Relaxed surfaces of MgCo2O4 (Fd-3m)

Miller indices refer to the conventional cell with roughly a = 8.1 Å. A slab's termination, or an adsorbate's site, needn't be the most stable one. Unless it was free, the lattice is the bulk crystal's, which may come from another functional.

A (210) slab (24 Co, 12 Mg and 48 O atoms), relaxed in r2SCAN with the first 34 atoms held:
84
Lattice="8.0814 0 0 -4.0407 9.0352 0 0 0 25.3652" pbc="T T F"
O 0.113 8.081 10.774
Co 0 3.614 10.926
O 6.174 3.766 10.876
Co 2.02 8.132 10.926
O 1.907 3.462 10.977
O 3.927 8.182 11.078
Mg 5.051 2.259 11.378
O -0.113 5.37 11.678
Co 0 0.904 11.83
O 1.907 1.056 11.779
Co -2.02 5.421 11.83
O 6.174 0.751 11.881
O 4.154 5.472 11.982
Mg -1.01 8.583 12.282
O 0.113 2.66 12.581
Co 2.02 2.711 12.733
Co 4.041 7.228 12.733
O 2.134 7.38 12.683
O -2.134 7.076 12.784
O 3.927 2.761 12.885
Mg 1.01 5.873 13.185
O 3.927 8.985 13.485
Co 6.061 0 13.637
Co 4.041 4.518 13.637
O 5.948 4.67 13.586
O 2.134 4.365 13.688
O 4.154 0.051 13.789
Mg -1.01 3.162 14.089
O 4.154 6.274 14.388
Co 4.041 1.807 14.54
O 2.134 1.959 14.49
Co -2.02 6.325 14.54
O 5.948 1.655 14.591
O -0.113 6.375 14.693
O 0.376 1.871 7.111
O 1.989 5.449 7.39
O 3.906 1.01 7.486
Co 2.004 1.202 7.467
Co 3.751 5.337 7.643
Mg 0.825 3.827 7.688
O 3.825 7.076 8.074
O 5.932 2.945 8.167
Co 4.136 2.69 8.296
Co 1.936 7.134 8.271
O 2.274 2.695 8.401
O 0.086 7.288 8.379
Mg 7.097 1.403 8.459
O 2.122 0.2 9.018
O 4.209 4.427 9.08
Co -2.006 4.487 9.145
O 1.931 8.878 9.112
Co 0.005 9.027 9.088
O -0.124 4.559 9.247
Mg -3.052 7.673 9.493
O 3.92 1.737 9.918
Co -0.021 6.337 10.005
O 1.877 6.491 9.985
Co 2.03 1.823 10.059
O -1.916 6.185 10.07
O 0.105 1.851 10.152
Mg 2.996 4.984 10.513
Mg 0.981 0.456 15.011
O 3.937 3.569 15.311
O 1.928 8.292 15.429
Co 2.042 3.61 15.478
O -1.928 7.944 15.55
Co 0.012 8.121 15.47
O 0.162 3.691 15.564
Mg 3.081 6.756 16.07
O 4.124 0.852 16.217
O -1.724 5.482 16.211
Co 6.029 1.009 16.293
O 1.907 5.254 16.328
Co 0.129 5.469 16.26
O -0.244 1.029 16.418
Mg 4.969 4.31 16.845
Co -0.059 2.682 17.052
O 1.791 2.689 17.128
O -0.063 7.13 17.052
O 6.14 2.672 17.158
Co -2.017 7.1 17.217
O 4.444 6.318 17.384
Mg 2.708 1.062 17.541
O -2.06 8.497 18.219
